Relaxed structures from a DFT study of interstitial H in amorphous Ga2O3

They can include metastable forms and reference structures, such as a clean host or a free molecule. Learned potentials proposed many of the starting structures, and made any amorphous part.

A periodic cell (Ga72HO108, charge +1), relaxed in HSE06:
181
Lattice="12.8758 0 0 0 12.8758 0 0 0 12.8758" pbc="T T T"
O 0.035 3.111 0.041
Ga 1.121 7.658 0.046
O 1.724 0.797 0.086
O 2.942 3.527 0.182
Ga 11.086 9.45 0.174
O 7.827 6.252 0.405
O 1.174 11.145 0.365
O 2.502 9.043 0.501
Ga 11.327 2.229 0.735
Ga 1.526 2.432 0.849
O 2.578 6.516 0.793
Ga 4.72 3.084 0.938
Ga 3.833 7.889 0.87
O 12.675 8.746 0.87
O 11.998 0.475 1.033
O 8.35 12.068 1.018
O 4.619 1.178 1.09
O 10.759 4.377 1.16
Ga 6.973 10.823 1.244
O 6.298 4.099 1.336
Ga 6.685 7.455 1.296
Ga 12.228 5.44 1.421
O 7.603 9.076 1.411
O 9.52 2.091 1.479
O 10.453 9.406 1.923
Ga 2.657 5.162 2.065
Ga 1.329 10.492 2.073
Ga 8.846 0.526 2.178
O 4.867 8.6 2.239
O 5.573 11.439 2.237
O 0.817 4.843 2.394
O 3.838 3.735 2.512
O 11.466 6.715 2.54
Ga 5.46 0.382 2.56
O 11.733 2.368 2.645
Ga 11.987 8.475 2.646
O 1.546 2.338 2.716
O 7.148 1.135 2.797
Ga 8.893 9.252 2.835
O 2.828 11.158 2.772
Ga 11.982 0.225 2.887
Ga 7.011 4.728 2.877
O 6.359 6.479 2.889
Ga 9.999 3.199 3.044
O 8.835 4.723 3.081
O 0.972 8.857 3.074
O 12.858 11.404 3.143
Ga 4.319 10.31 3.191
O 10.172 12.79 3.326
O 3.373 6.305 3.4
Ga 0.115 3.412 3.512
O 8.9 7.504 3.534
Ga 10.147 5.992 3.644
O 8.022 10.632 3.621
Ga 3.148 2.442 3.753
Ga 4.918 7.382 3.82
O 4.39 0.996 3.926
O 11.2 4.386 4.063
O 6.429 3.654 4.288
O 9.21 2.142 4.441
O 11.441 9.115 4.387
Ga 7.363 2.002 4.506
O 3.77 8.835 4.508
Ga 1.977 8.468 4.551
O 12.238 0.884 4.657
O 6.22 8.373 4.808
Ga 12.618 10.5 4.764
Ga 7.713 7.329 4.948
O 4.706 11.197 4.905
Ga 10.36 0.693 5.103
O 2.254 1.381 5.135
Ga 3.158 5.623 5.138
O 3.114 3.81 5.191
Ga 7.772 11.48 5.192
O 6.891 0.31 5.277
O 0.44 3.875 5.292
Ga 3.605 12.77 5.335
O 10.793 6.454 5.388
O 1.814 6.89 5.485
O 4.947 6.092 5.575
O 1.109 9.602 5.719
Ga 10.657 8.224 5.793
Ga 5.217 9.663 5.818
Ga 11.857 4.936 5.878
O 7.738 5.674 5.859
Ga 0.572 0.22 5.962
Ga 6.201 4.517 5.989
O 8.828 8.429 5.988
O 9.31 12.133 5.97
O 12.056 11.661 6.064
O 2.105 11.976 6.131
Ga 1.721 2.845 6.176
O 6.867 10.447 6.541
O 6.811 2.715 6.607
Ga 6.25 0.871 6.904
O 10.378 1.383 6.911
O 4.495 0.423 7.028
O 0.555 1.626 7.152
O 12.805 6.034 7.29
Ga 1.404 7.109 7.318
O 4.554 8.717 7.259
Ga 7.746 9.034 7.337
O 11.196 9.144 7.268
Ga 1.847 10.432 7.282
O 11.021 4.228 7.437
Ga 5.021 6.898 7.537
Ga 9.298 0.061 7.654
Ga 8.295 6.056 7.671
O 3.024 6.248 7.678
O 6.939 7.387 7.69
O 5.247 4.919 7.76
Ga 11.633 10.91 7.777
O 2.362 3.257 7.867
O 7.641 0.696 8.085
Ga 10.993 2.539 8.184
O 1.402 8.707 8.245
O 0.5 11.368 8.18
Ga 7.779 2.686 8.345
O 9.899 6.703 8.274
Ga 3.387 4.629 8.381
O 3.413 10.801 8.375
O 7.73 4.576 8.549
Ga 11.531 5.685 8.614
Ga 3.826 12.611 8.641
O 10.432 11.999 8.712
O 8.766 9.282 8.824
Ga 1.248 2.081 8.892
Ga 10.498 8.503 8.902
Ga 4.378 9.257 9.094
O 2.207 0.46 9.23
O 9.386 2.381 9.244
O 12.31 2.298 9.407
O 6.223 2.659 9.405
Ga 5.98 4.484 9.501
O 4.895 7.411 9.455
O 11.875 7.433 9.639
O 11.588 9.956 9.67
O 5.962 10.066 9.84
Ga 0.941 12.107 9.784
O 5.25 12.76 9.816
Ga 0.406 8.995 9.875
O 4.048 4.401 10.044
O 12.107 4.965 10.256
Ga 7.75 9.708 10.326
O 1.539 3.063 10.505
O 1.35 10.53 10.575
Ga 10.724 11.667 10.635
H 2.881 8.441 10.79
O 12.495 12.733 10.839
Ga 5.755 1.626 10.863
O 6.47 5.504 10.948
O 3.583 9.132 10.852
Ga 12.579 3.3 11.004
Ga 5.835 7.226 11.002
O 8.919 10.88 10.998
Ga 5.343 11.381 11.026
Ga 9.116 1.945 11.07
O 1.19 7.919 11.129
O 7.518 8.075 11.129
O 3.906 1.512 11.219
Ga 3.221 3.254 11.232
Ga 11.66 6.552 11.278
O 7.392 0.977 11.396
O 9.914 5.796 11.417
O 9.835 0.3 11.48
O 10.775 2.794 11.78
O 8.334 3.5 11.965
Ga 8.845 7.163 12.044
O 10.399 8.148 11.982
Ga 2.431 10.32 12.033
Ga 8.25 12.3 12.018
O 5.486 3.203 12.062
O 3.806 11.6 12.058
O 11.335 11.052 12.337
O 6.623 11.158 12.291
Ga 9.872 4.309 12.444
Ga 6.856 4.451 12.464
Ga 12.775 12.297 12.634
Ga 3.446 0.434 12.659
O 12.729 6.228 12.745
O 5.341 7.428 12.8

A periodic cell (Ga72HO108, charge +1), relaxed in r2SCAN:
181
Lattice="12.8758 0 0 0 12.8758 0 0 0 12.8758" pbc="T T T"
O 12.742 6.217 0.007
O 1.673 0.846 0.082
O 0.026 3.177 0.064
Ga 1.098 7.665 0.116
O 2.952 3.538 0.193
O 2.56 8.932 0.243
Ga 11.131 9.52 0.185
O 1.22 11.132 0.329
O 7.935 6.246 0.362
Ga 11.309 2.251 0.726
O 2.584 6.497 0.786
Ga 1.498 2.482 0.866
Ga 3.854 7.851 0.868
O 12.014 0.504 1.03
Ga 4.741 3.132 0.959
O 12.724 8.855 0.957
O 8.263 12.067 0.97
O 4.617 1.25 1.145
Ga 6.919 10.776 1.143
O 10.713 4.362 1.185
O 6.329 4.124 1.327
Ga 6.785 7.395 1.286
O 7.594 9.06 1.414
O 9.499 2.071 1.453
Ga 12.188 5.415 1.505
O 10.422 9.397 1.907
Ga 1.212 10.437 2.043
Ga 2.632 5.152 2.055
Ga 8.823 0.503 2.153
O 4.795 8.649 2.237
O 5.542 11.436 2.161
O 3.846 3.764 2.538
O 0.807 4.841 2.463
Ga 5.47 0.372 2.564
O 11.708 2.385 2.645
O 11.398 6.72 2.571
O 1.541 2.329 2.724
Ga 11.931 8.47 2.688
O 2.726 11.098 2.739
O 7.144 1.144 2.78
Ga 11.96 0.214 2.873
Ga 6.988 4.738 2.904
O 6.319 6.481 2.853
Ga 8.875 9.275 2.85
Ga 9.978 3.216 3.021
O 8.807 4.741 3.11
O 0.937 8.788 3.109
Ga 4.26 10.331 3.145
O 12.782 11.359 3.13
O 10.148 12.77 3.307
O 3.345 6.332 3.37
Ga 0.098 3.383 3.547
O 8.866 7.552 3.628
O 8.002 10.655 3.613
Ga 10.096 6.011 3.707
Ga 3.15 2.434 3.751
Ga 4.891 7.418 3.78
O 4.391 0.992 3.928
O 11.182 4.404 4.085
O 6.395 3.637 4.285
O 9.206 2.147 4.427
O 11.33 9.131 4.402
Ga 7.362 1.99 4.5
O 3.736 8.84 4.538
O 12.228 0.889 4.636
Ga 1.953 8.444 4.575
O 6.169 8.372 4.8
Ga 12.555 10.477 4.781
O 4.671 11.216 4.845
Ga 10.339 0.684 5.091
O 2.24 1.376 5.131
Ga 3.133 5.585 5.061
Ga 7.683 7.401 5.06
O 3.114 3.786 5.203
Ga 7.757 11.444 5.211
O 6.885 0.294 5.253
O 0.424 3.858 5.317
Ga 3.586 12.769 5.327
O 10.734 6.478 5.438
O 1.851 6.859 5.529
O 4.906 6.072 5.551
O 1.043 9.559 5.732
Ga 10.512 8.259 5.831
Ga 5.168 9.68 5.787
Ga 0.549 0.201 5.947
Ga 11.835 4.947 5.891
O 7.681 5.69 5.885
Ga 6.203 4.469 5.999
O 9.301 12.117 5.974
O 12.029 11.674 6.067
O 2.073 11.947 6.059
Ga 1.698 2.821 6.188
O 8.694 8.445 6.205
O 6.789 10.458 6.504
O 6.829 2.688 6.598
Ga 6.259 0.837 6.886
O 10.361 1.386 6.891
O 4.491 0.447 7.024
O 0.536 1.591 7.166
O 11.217 9.162 7.245
Ga 1.847 10.416 7.233
O 12.821 5.985 7.282
Ga 1.394 7.088 7.346
O 4.531 8.674 7.255
O 11.005 4.217 7.446
Ga 4.964 6.848 7.365
Ga 7.496 9.109 7.63
Ga 9.302 0.05 7.658
O 5.212 4.874 7.737
Ga 8.242 6.063 7.701
O 3.039 6.292 7.843
O 6.804 7.314 7.822
Ga 11.637 10.915 7.794
O 2.354 3.217 7.877
O 7.629 0.664 8.098
Ga 11.007 2.521 8.171
O 3.46 10.836 8.204
O 0.53 11.357 8.162
O 9.857 6.66 8.269
O 1.44 8.696 8.257
Ga 7.774 2.65 8.352
Ga 3.378 4.586 8.367
O 7.697 4.539 8.553
Ga 11.513 5.681 8.621
Ga 3.857 12.611 8.636
O 10.473 12.05 8.728
Ga 1.237 2.039 8.916
Ga 10.497 8.485 8.858
O 8.855 9.271 8.876
Ga 4.529 9.454 8.997
O 2.241 0.438 9.239
O 9.393 2.361 9.235
O 6.373 9.836 9.176
O 12.311 2.316 9.42
O 6.187 2.611 9.401
Ga 5.976 4.454 9.493
O 11.869 7.429 9.48
O 4.75 7.416 9.674
O 11.635 9.995 9.662
Ga 0.401 9.011 9.836
Ga 1.006 12.042 9.777
H 3.88 7.068 9.921
O 5.235 12.611 9.881
O 4.044 4.439 10.054
O 12.252 5.024 10.249
Ga 7.82 9.764 10.363
O 1.566 3.027 10.524
O 1.508 10.446 10.521
Ga 10.801 11.69 10.646
O 4.164 9.764 10.8
O 12.584 12.728 10.821
Ga 5.761 1.574 10.879
O 6.493 5.502 10.928
Ga 12.61 3.346 11.006
O 9.033 10.898 11.03
Ga 9.159 1.974 11.071
Ga 5.967 7.239 11.1
O 3.913 1.491 11.23
Ga 3.251 3.248 11.238
Ga 11.918 6.674 11.245
O 0.698 7.83 11.206
O 7.587 8.112 11.177
Ga 5.161 11.275 11.155
O 7.412 0.977 11.406
O 10.082 5.869 11.388
O 9.889 0.341 11.498
O 10.808 2.838 11.76
O 8.387 3.548 11.915
Ga 8.99 7.203 12.031
O 10.496 8.237 11.951
Ga 2.557 10.387 12.018
Ga 8.298 12.31 11.98
O 5.499 3.205 12.059
O 6.683 10.949 12.112
Ga 6.893 4.438 12.447
Ga 9.93 4.387 12.399
O 11.401 11.126 12.369
O 3.852 11.689 12.417
Ga 12.871 12.364 12.642
Ga 3.424 0.525 12.754
O 5.391 7.364 12.854

A periodic cell (Ga72HO108, charge +1), relaxed in HSE06:
181
Lattice="12.8758 0 0 0 12.8758 0 0 0 12.8758" pbc="T T T"
O 12.746 6.214 0.002
O 1.68 0.837 0.099
O 0.029 3.158 0.053
Ga 1.097 7.664 0.105
O 2.953 3.523 0.181
O 2.564 8.916 0.204
Ga 11.135 9.505 0.193
O 1.202 11.118 0.34
O 7.935 6.258 0.358
Ga 11.318 2.252 0.735
O 2.585 6.503 0.8
Ga 1.5 2.475 0.864
Ga 3.853 7.855 0.858
O 12.014 0.5 1.039
Ga 4.736 3.132 0.953
O 12.722 8.836 0.962
O 8.255 12.079 0.966
O 4.617 1.252 1.147
Ga 6.917 10.786 1.145
O 10.729 4.359 1.179
O 6.32 4.133 1.324
Ga 6.788 7.4 1.279
O 7.582 9.069 1.426
O 9.51 2.077 1.463
Ga 12.189 5.426 1.503
O 10.424 9.388 1.913
Ga 8.819 0.513 2.145
Ga 2.631 5.162 2.068
Ga 1.21 10.457 2.064
O 4.779 8.657 2.23
O 5.55 11.443 2.175
O 3.833 3.766 2.524
O 0.805 4.849 2.459
Ga 5.467 0.378 2.567
O 11.403 6.721 2.576
O 1.543 2.348 2.721
O 11.714 2.386 2.652
Ga 11.936 8.469 2.692
O 2.736 11.101 2.727
O 7.142 1.145 2.781
O 6.319 6.486 2.841
Ga 8.874 9.272 2.849
Ga 11.946 0.208 2.879
Ga 6.992 4.744 2.897
Ga 9.985 3.22 3.024
O 8.811 4.745 3.101
O 0.938 8.806 3.118
Ga 4.261 10.339 3.149
O 12.779 11.361 3.144
O 10.136 12.787 3.305
O 3.36 6.331 3.379
Ga 0.101 3.395 3.539
O 8.866 7.553 3.634
O 8.018 10.648 3.626
Ga 3.147 2.439 3.748
Ga 10.098 6.011 3.705
Ga 4.894 7.43 3.76
O 4.384 0.993 3.925
O 11.18 4.408 4.082
O 6.414 3.646 4.287
O 9.204 2.157 4.43
O 11.344 9.123 4.408
Ga 7.364 1.994 4.492
O 3.742 8.842 4.531
O 12.213 0.869 4.642
Ga 1.96 8.449 4.578
O 6.165 8.356 4.802
Ga 12.559 10.471 4.791
O 4.659 11.212 4.854
Ga 10.331 0.698 5.092
O 2.245 1.385 5.128
Ga 3.147 5.593 5.067
Ga 7.685 7.399 5.064
O 3.097 3.796 5.188
Ga 7.764 11.452 5.21
O 6.889 0.304 5.253
O 0.413 3.851 5.312
Ga 3.582 12.777 5.332
O 10.739 6.475 5.432
O 1.872 6.869 5.538
O 4.914 6.056 5.569
O 1.061 9.57 5.73
Ga 10.513 8.252 5.826
Ga 5.174 9.676 5.782
Ga 11.835 4.946 5.89
O 7.683 5.692 5.891
Ga 0.54 0.201 5.952
Ga 6.209 4.475 6.002
O 9.299 12.137 5.971
O 12.041 11.661 6.08
O 2.067 11.96 6.061
Ga 1.696 2.825 6.18
O 8.7 8.437 6.203
O 6.8 10.446 6.488
O 6.818 2.699 6.604
Ga 6.259 0.851 6.88
O 10.367 1.387 6.9
O 4.497 0.445 7.025
O 0.548 1.592 7.159
O 11.213 9.158 7.239
Ga 1.844 10.427 7.235
O 12.825 5.989 7.278
O 4.547 8.675 7.256
O 11.02 4.216 7.448
Ga 4.97 6.848 7.369
Ga 1.401 7.087 7.351
Ga 7.501 9.104 7.622
Ga 9.307 0.055 7.658
Ga 8.242 6.061 7.704
O 5.21 4.879 7.751
O 6.81 7.314 7.812
Ga 11.637 10.906 7.801
O 2.347 3.233 7.869
O 3.042 6.295 7.857
O 7.634 0.676 8.082
Ga 10.998 2.528 8.179
O 3.461 10.837 8.194
O 0.528 11.352 8.172
O 9.86 6.647 8.262
O 1.426 8.696 8.253
Ga 7.767 2.654 8.356
Ga 3.379 4.589 8.372
O 7.689 4.542 8.553
Ga 11.522 5.68 8.617
Ga 3.853 12.61 8.633
O 10.461 12.032 8.725
Ga 10.504 8.472 8.844
Ga 1.238 2.042 8.903
O 8.859 9.246 8.87
Ga 4.545 9.467 8.99
O 2.234 0.435 9.235
O 9.385 2.369 9.238
O 6.388 9.84 9.163
O 12.312 2.311 9.413
O 6.188 2.614 9.406
Ga 5.97 4.451 9.496
O 11.861 7.418 9.482
O 4.765 7.423 9.686
O 11.635 9.985 9.655
Ga 0.402 9.013 9.835
Ga 1.001 12.043 9.781
H 3.894 7.079 9.921
O 5.221 12.612 9.885
O 4.039 4.422 10.055
O 12.243 5.014 10.248
Ga 7.83 9.747 10.345
O 1.56 3.022 10.512
O 1.504 10.45 10.527
Ga 10.788 11.682 10.647
O 4.167 9.782 10.781
O 12.576 12.706 10.831
Ga 5.761 1.579 10.881
O 6.482 5.489 10.939
Ga 12.608 3.336 11
O 9.012 10.901 11.017
Ga 9.159 1.969 11.072
Ga 5.974 7.227 11.108
O 3.918 1.492 11.238
Ga 3.236 3.236 11.232
Ga 11.917 6.666 11.243
O 0.681 7.83 11.202
O 7.589 8.106 11.173
Ga 5.155 11.282 11.16
O 7.411 0.978 11.4
O 10.088 5.864 11.403
O 9.874 0.331 11.487
O 10.81 2.827 11.764
O 8.396 3.543 11.926
Ga 8.993 7.198 12.029
O 10.493 8.229 11.963
Ga 2.547 10.393 12.021
Ga 8.284 12.308 11.973
O 5.511 3.19 12.066
O 6.669 10.97 12.126
Ga 6.897 4.42 12.448
Ga 9.941 4.376 12.399
O 11.385 11.111 12.37
O 3.837 11.691 12.412
Ga 12.849 12.346 12.65
Ga 3.425 0.527 12.759
O 5.393 7.375 12.854

A periodic cell (Ga72HO108, charge +1), relaxed in r2SCAN:
181
Lattice="12.8758 0 0 0 12.8758 0 0 0 12.8758" pbc="T T T"
O 0.059 3.087 0.036
Ga 1.061 7.627 0.129
O 1.807 0.913 0.182
O 3.009 3.543 0.151
Ga 10.945 9.297 0.226
O 1.11 11.108 0.222
O 7.896 6.178 0.304
O 2.493 8.943 0.262
Ga 11.32 2.238 0.725
Ga 3.835 7.86 0.808
Ga 1.572 2.608 0.915
Ga 4.764 3.151 0.945
O 2.549 6.514 0.857
O 12.624 8.778 0.926
O 11.993 0.454 0.984
O 8.295 12.043 0.967
O 4.676 1.264 1.158
O 10.737 4.316 1.16
Ga 6.728 7.374 1.167
Ga 6.932 10.768 1.153
O 6.359 4.082 1.306
O 7.566 9.025 1.383
O 9.519 2.044 1.451
Ga 12.172 5.41 1.527
O 10.356 9.362 1.949
Ga 1.22 10.46 1.984
O 5.552 11.454 2.145
Ga 8.836 0.48 2.157
Ga 2.643 5.223 2.182
O 4.791 8.65 2.169
O 0.804 4.809 2.45
O 3.841 3.787 2.522
Ga 5.505 0.381 2.595
O 11.736 2.349 2.633
O 11.38 6.713 2.579
O 2.761 11.141 2.584
O 1.574 2.335 2.749
O 6.28 6.466 2.746
Ga 11.933 8.464 2.699
O 7.18 1.141 2.795
Ga 11.979 0.22 2.859
Ga 6.99 4.746 2.875
Ga 8.785 9.209 2.865
Ga 9.984 3.196 3.012
O 0.954 8.824 3.04
O 8.814 4.724 3.075
Ga 4.252 10.34 3.1
O 12.814 11.375 3.102
O 10.178 12.759 3.3
O 3.36 6.348 3.479
Ga 0.107 3.355 3.563
O 7.99 10.668 3.569
Ga 10.07 5.995 3.715
Ga 4.921 7.422 3.734
O 8.833 7.514 3.656
Ga 3.189 2.484 3.785
O 4.423 1.028 3.942
O 11.185 4.386 4.064
O 6.414 3.651 4.271
O 9.234 2.138 4.429
O 11.388 9.126 4.399
Ga 7.385 2.01 4.52
Ga 1.971 8.456 4.512
O 3.75 8.87 4.463
O 12.261 0.886 4.628
O 6.204 8.399 4.721
Ga 12.594 10.495 4.758
O 4.665 11.23 4.805
Ga 10.368 0.668 5.083
O 2.275 1.398 5.145
Ga 7.679 7.41 5.134
O 6.905 0.295 5.245
O 3.115 3.836 5.224
Ga 7.77 11.446 5.182
O 0.411 3.828 5.329
Ga 3.178 5.666 5.255
Ga 3.618 12.79 5.332
O 10.734 6.465 5.431
O 1.747 6.892 5.443
O 5.003 6.093 5.574
O 1.097 9.593 5.684
Ga 5.184 9.683 5.738
Ga 10.537 8.256 5.808
Ga 0.58 0.206 5.946
Ga 11.829 4.927 5.882
O 7.753 5.663 5.865
Ga 6.21 4.51 5.977
O 9.322 12.097 5.954
O 12.049 11.674 6.051
O 2.109 11.964 6.074
Ga 1.723 2.838 6.202
O 8.737 8.533 6.159
O 6.795 10.475 6.47
O 6.856 2.684 6.573
Ga 6.282 0.831 6.882
O 10.395 1.355 6.882
O 4.52 0.418 7.032
O 0.549 1.587 7.168
O 4.546 8.681 7.172
O 11.263 9.133 7.232
Ga 1.89 10.399 7.218
O 12.806 5.955 7.265
Ga 1.361 7.077 7.27
O 11.003 4.184 7.443
O 3.006 6.142 7.51
Ga 5.024 6.882 7.511
Ga 9.325 0.027 7.64
Ga 7.524 9.159 7.615
Ga 8.278 6.031 7.685
O 6.91 7.347 7.706
O 5.259 4.876 7.751
Ga 11.662 10.891 7.765
O 2.393 3.179 7.894
O 7.66 0.65 8.083
O 0.55 11.333 8.141
Ga 11.045 2.485 8.163
O 1.435 8.651 8.217
O 3.465 10.773 8.249
Ga 7.815 2.639 8.331
Ga 3.41 4.579 8.345
O 9.881 6.649 8.256
O 7.747 4.519 8.554
Ga 11.518 5.649 8.609
Ga 3.889 12.549 8.632
O 10.499 12.024 8.716
Ga 10.511 8.464 8.833
Ga 1.274 1.997 8.911
O 8.888 9.288 8.863
Ga 4.545 9.314 9.005
O 2.266 0.387 9.244
O 9.428 2.315 9.226
O 6.392 9.881 9.168
O 12.335 2.255 9.425
O 6.225 2.581 9.375
O 4.769 7.423 9.442
Ga 5.999 4.421 9.482
O 11.879 7.402 9.469
O 11.659 9.978 9.644
Ga 0.41 8.935 9.802
Ga 1.036 11.982 9.76
O 5.266 12.588 9.877
O 4.061 4.392 10.023
O 12.277 4.985 10.23
Ga 7.832 9.714 10.358
O 1.586 2.958 10.536
O 1.512 10.373 10.49
Ga 10.813 11.626 10.615
O 4.194 9.704 10.83
Ga 5.806 1.552 10.856
O 6.492 5.498 10.89
Ga 5.815 7.218 10.923
O 12.653 12.656 10.888
Ga 12.633 3.309 10.989
Ga 9.189 1.911 11.055
O 7.506 8.053 11.107
O 9.079 10.797 11.095
Ga 5.189 11.228 11.119
O 3.953 1.459 11.218
Ga 3.285 3.216 11.208
Ga 11.902 6.621 11.229
O 0.646 7.809 11.228
O 10.064 5.77 11.306
O 7.461 0.932 11.376
O 9.928 0.251 11.476
O 10.825 2.781 11.753
O 8.39 3.494 11.898
Ga 8.881 7.066 11.871
O 10.385 8.123 11.885
O 5.528 3.182 12.028
Ga 2.595 10.325 11.954
Ga 8.309 12.254 11.971
O 6.696 10.956 12.117
H 12.444 10.682 12.306
O 11.474 10.848 12.303
Ga 9.931 4.329 12.38
Ga 6.908 4.436 12.416
O 3.836 11.671 12.366
O 5.332 7.351 12.742
Ga 0.328 12.717 12.662
Ga 3.548 0.517 12.763
O 12.718 6.159 12.873

A periodic cell (Ga72HO108, charge +1), relaxed in HSE06:
181
Lattice="12.8758 0 0 0 12.8758 0 0 0 12.8758" pbc="T T T"
O 0.063 3.078 0.029
O 3.01 3.531 0.142
Ga 1.065 7.628 0.118
O 1.808 0.911 0.184
O 2.498 8.932 0.23
Ga 10.964 9.289 0.237
O 1.099 11.105 0.227
O 7.893 6.188 0.3
Ga 11.328 2.245 0.738
Ga 3.837 7.863 0.795
Ga 1.573 2.605 0.912
Ga 4.764 3.15 0.939
O 2.555 6.52 0.863
O 12.638 8.777 0.94
O 12.002 0.462 0.996
O 8.287 12.055 0.964
O 4.674 1.264 1.16
O 10.752 4.315 1.151
Ga 6.731 7.379 1.161
Ga 6.929 10.777 1.156
O 6.349 4.097 1.305
O 7.557 9.034 1.391
O 9.529 2.053 1.462
Ga 12.175 5.416 1.523
O 10.361 9.347 1.952
Ga 1.206 10.457 1.989
Ga 8.831 0.492 2.149
Ga 2.645 5.229 2.185
O 4.78 8.655 2.161
O 5.556 11.457 2.159
O 0.806 4.818 2.445
O 3.83 3.783 2.509
Ga 5.501 0.385 2.596
O 11.739 2.355 2.643
O 11.385 6.71 2.581
O 2.755 11.121 2.569
O 1.573 2.351 2.744
O 6.286 6.472 2.738
Ga 11.937 8.458 2.708
O 7.176 1.142 2.796
Ga 11.966 0.206 2.863
Ga 6.995 4.751 2.87
Ga 8.787 9.207 2.862
Ga 9.991 3.199 3.02
O 8.819 4.726 3.068
O 0.951 8.825 3.057
Ga 4.246 10.345 3.103
O 12.805 11.366 3.108
O 10.165 12.773 3.295
O 3.382 6.341 3.48
Ga 0.111 3.37 3.554
O 8.002 10.659 3.579
Ga 10.073 5.995 3.712
Ga 4.923 7.436 3.709
O 8.836 7.516 3.66
Ga 3.184 2.485 3.782
O 4.414 1.025 3.937
O 11.184 4.391 4.063
O 6.432 3.66 4.274
O 9.231 2.144 4.432
O 11.396 9.119 4.406
Ga 7.385 2.014 4.514
Ga 1.978 8.46 4.52
O 3.754 8.872 4.452
O 12.246 0.859 4.63
O 6.196 8.38 4.726
Ga 12.598 10.485 4.765
O 4.648 11.224 4.812
Ga 10.359 0.679 5.082
O 2.28 1.404 5.141
Ga 7.679 7.405 5.133
O 6.906 0.303 5.245
O 3.099 3.843 5.21
Ga 3.196 5.666 5.249
Ga 7.775 11.452 5.18
O 0.401 3.821 5.324
Ga 3.612 12.795 5.338
O 10.741 6.463 5.425
O 1.781 6.899 5.457
O 5.006 6.073 5.599
O 1.112 9.601 5.684
Ga 5.188 9.677 5.734
Ga 10.535 8.249 5.805
Ga 11.83 4.927 5.882
O 7.752 5.666 5.871
O 9.318 12.117 5.949
Ga 0.568 0.201 5.951
Ga 6.216 4.513 5.984
O 12.059 11.657 6.061
O 2.1 11.974 6.076
Ga 1.72 2.839 6.193
O 8.738 8.518 6.159
O 6.805 10.461 6.454
O 6.844 2.692 6.578
Ga 6.281 0.843 6.876
O 10.401 1.356 6.888
O 4.525 0.413 7.033
O 0.56 1.584 7.161
O 4.562 8.682 7.174
O 11.256 9.13 7.227
Ga 1.885 10.408 7.222
O 12.809 5.961 7.261
Ga 1.373 7.072 7.278
O 11.019 4.185 7.445
O 3.01 6.15 7.543
Ga 5.024 6.88 7.52
Ga 9.329 0.033 7.638
Ga 7.524 9.15 7.607
Ga 8.277 6.031 7.687
O 6.911 7.343 7.705
O 5.255 4.876 7.768
Ga 11.661 10.883 7.771
O 2.383 3.191 7.885
O 7.664 0.662 8.066
O 0.546 11.33 8.149
Ga 11.034 2.493 8.169
O 1.419 8.651 8.214
O 3.464 10.772 8.241
Ga 7.807 2.643 8.334
O 9.884 6.638 8.251
Ga 3.409 4.578 8.351
O 7.738 4.52 8.551
Ga 11.528 5.65 8.606
Ga 3.885 12.546 8.63
O 10.486 12.008 8.711
Ga 10.514 8.45 8.819
Ga 1.274 1.998 8.899
O 8.89 9.265 8.855
Ga 4.559 9.32 9.002
O 2.26 0.384 9.241
O 9.42 2.322 9.228
O 6.405 9.88 9.158
O 12.335 2.256 9.415
O 6.227 2.583 9.382
O 4.788 7.434 9.449
Ga 5.993 4.418 9.487
O 11.87 7.396 9.473
O 11.656 9.972 9.637
Ga 0.408 8.938 9.8
Ga 1.03 11.983 9.763
O 5.252 12.589 9.88
O 4.055 4.375 10.026
O 12.268 4.981 10.232
Ga 7.841 9.698 10.339
O 1.579 2.952 10.525
O 1.506 10.376 10.492
Ga 10.8 11.62 10.613
O 4.194 9.725 10.816
Ga 5.808 1.562 10.862
O 6.48 5.487 10.9
Ga 5.827 7.212 10.926
O 12.652 12.645 10.899
Ga 12.631 3.302 10.982
Ga 9.19 1.907 11.055
O 7.516 8.046 11.103
O 9.058 10.803 11.08
Ga 5.183 11.238 11.126
O 3.96 1.463 11.228
Ga 3.27 3.206 11.203
Ga 11.902 6.617 11.23
O 0.634 7.811 11.224
O 10.07 5.772 11.323
O 7.46 0.934 11.372
O 9.915 0.243 11.465
O 10.828 2.772 11.757
O 8.4 3.493 11.908
Ga 8.889 7.067 11.881
O 10.388 8.116 11.908
Ga 2.592 10.329 11.949
O 5.544 3.17 12.037
Ga 8.296 12.253 11.967
O 6.683 10.977 12.132
H 12.433 10.694 12.304
O 11.464 10.837 12.298
Ga 9.943 4.321 12.376
Ga 6.914 4.427 12.419
O 3.824 11.677 12.361
O 5.338 7.366 12.738
Ga 0.329 12.718 12.669
Ga 3.547 0.521 12.767
O 12.72 6.167 12.873
